Relaxed structures from a DFT study of Ti at the coincidence interface of Ru(0001) with Ti(0001)

They can include metastable forms and reference structures, such as a clean host or a free molecule. Learned potentials proposed many of the starting structures, and made any amorphous part.

A slab (Ru96Ti53, net moment 10.3 μB), relaxed in r2SCAN with the first 29 atoms held:
149
Lattice="10.8168 0 0 -5.4084 9.3676 0 0 0 32.56" pbc="T T F"
Ti 4.628 0.299 13.322
Ti 7.493 0.902 13.322
Ti -0.381 1.521 13.312
Ti 2.62 2.539 13.312
Ti 5.489 3.175 13.334
Ti 8.312 3.745 13.309
Ti 0.238 4.629 13.312
Ti 3.227 5.357 13.309
Ti 6.235 6.019 13.253
Ti -1.747 6.795 13.334
Ti 1.174 7.487 13.322
Ti 4.145 8.086 13.334
Ti -3.652 8.955 13.309
Ru 4.827 2.066 15.428
Ru 7.557 2.175 15.438
Ru 6.242 4.485 15.444
Ru -3.258 6.792 15.444
Ru -0.456 6.776 15.428
Ru 2.244 6.795 15.438
Ru 4.903 6.78 15.444
Ru -1.915 9.086 15.438
Ru 3.516 9.214 15.428
Ru 2.104 2.04 15.521
Ru -0.555 2.217 15.521
Ru 0.929 4.432 15.521
Ru 3.573 4.399 15.46
Ru -1.849 4.524 15.46
Ru -4.655 9.133 15.46
Ru 0.826 9.141 15.472
Ti 2.446 8.681 4.644
Ti 5.921 1.373 6.442
Ti 1.657 5.883 6.446
Ti 4.481 6.58 6.409
Ti 5.301 9.351 6.43
Ti 2.998 0.765 6.517
Ti 8.711 2.058 6.451
Ti 0.81 2.82 6.512
Ti 3.696 3.674 6.506
Ti 6.662 4.301 6.466
Ti -1.217 5.074 6.476
Ti -3.373 7.235 6.471
Ti -0.315 7.964 6.451
Ti 2.472 8.646 6.97
Ti 5.364 3.11 8.619
Ti 8.356 3.858 8.618
Ti 0.446 4.529 8.646
Ti 3.305 5.39 8.646
Ti 6.204 5.974 8.601
Ti -1.703 6.769 8.615
Ti -3.736 8.953 8.622
Ti 4.662 0.224 8.668
Ti -0.466 1.64 8.672
Ti 2.491 2.427 8.692
Ti 7.454 1.147 8.835
Ti 1.103 7.312 8.837
Ti 4.342 8.13 8.799
Ti 2.917 0.743 11.041
Ti 3.8 3.65 11.018
Ti 6.697 4.3 10.994
Ti -1.278 5.124 11.004
Ti 4.562 6.44 11.022
Ti -3.369 7.245 10.992
Ti 2.502 8.643 10.981
Ti -5.387 9.363 11.035
Ti 5.785 1.484 11.065
Ti 8.788 2.216 11.058
Ti 0.815 2.886 11.072
Ti 1.66 5.702 11.055
Ti -0.486 7.952 11.067
Ru 2.172 0.527 17.63
Ru 4.87 0.539 17.596
Ru 7.576 0.571 17.598
Ru 10.275 0.572 17.625
Ru 0.824 2.896 17.649
Ru 3.52 2.876 17.624
Ru 6.209 2.894 17.598
Ru 8.915 2.914 17.63
Ru -0.506 5.242 17.623
Ru 2.203 5.249 17.63
Ru 4.881 5.236 17.608
Ru 7.587 5.24 17.608
Ru -1.866 7.561 17.598
Ru 0.843 7.58 17.595
Ru 3.538 7.602 17.598
Ru 6.231 7.581 17.608
Ru -0.54 2.119 19.728
Ru 2.179 2.103 19.728
Ru 4.882 2.106 19.71
Ru 7.574 2.121 19.714
Ru -1.88 4.468 19.72
Ru 0.834 4.465 19.727
Ru 3.538 4.452 19.719
Ru 6.233 4.457 19.715
Ru -3.231 6.8 19.715
Ru -0.52 6.804 19.71
Ru 2.186 6.806 19.714
Ru 4.88 6.799 19.716
Ru -4.593 9.135 19.72
Ru -1.878 9.128 19.714
Ru 0.824 9.14 19.712
Ru 3.52 9.144 19.71
Ru 2.174 0.552 21.87
Ru 4.878 0.552 21.863
Ru 7.581 0.557 21.863
Ru 10.287 0.556 21.869
Ru 0.823 2.897 21.864
Ru 3.527 2.896 21.87
Ru 6.228 2.899 21.87
Ru 8.933 2.899 21.87
Ru -0.528 5.239 21.869
Ru 2.178 5.239 21.87
Ru 4.879 5.24 21.87
Ru 7.582 5.238 21.87
Ru -1.881 7.577 21.87
Ru 0.826 7.581 21.863
Ru 3.53 7.582 21.87
Ru 6.232 7.58 21.87
Ru -0.53 2.115 24.012
Ru 2.175 2.114 24.012
Ru 4.88 2.114 24.008
Ru 7.582 2.115 24.009
Ru -1.881 4.459 24.013
Ru 0.823 4.458 24.012
Ru 3.528 4.456 24.013
Ru 6.231 4.457 24.013
Ru -3.234 6.799 24.013
Ru -0.528 6.801 24.008
Ru 2.175 6.8 24.009
Ru 4.879 6.799 24.013
Ru -4.587 9.141 24.013
Ru -1.881 9.14 24.009
Ru 0.823 9.141 24.009
Ru 3.525 9.141 24.008
Ru 2.174 0.554 26.055
Ru 4.882 0.554 26.055
Ru 7.583 0.553 26.055
Ru 10.287 0.555 26.056
Ru 0.823 2.896 26.053
Ru 3.528 2.896 26.056
Ru 6.234 2.895 26.056
Ru 8.936 2.898 26.055
Ru -0.527 5.239 26.056
Ru 2.176 5.238 26.055
Ru 4.881 5.237 26.056
Ru 7.585 5.239 26.056
Ru -1.88 7.583 26.056
Ru 0.822 7.583 26.055
Ru 3.525 7.579 26.056
Ru 6.23 7.581 26.056
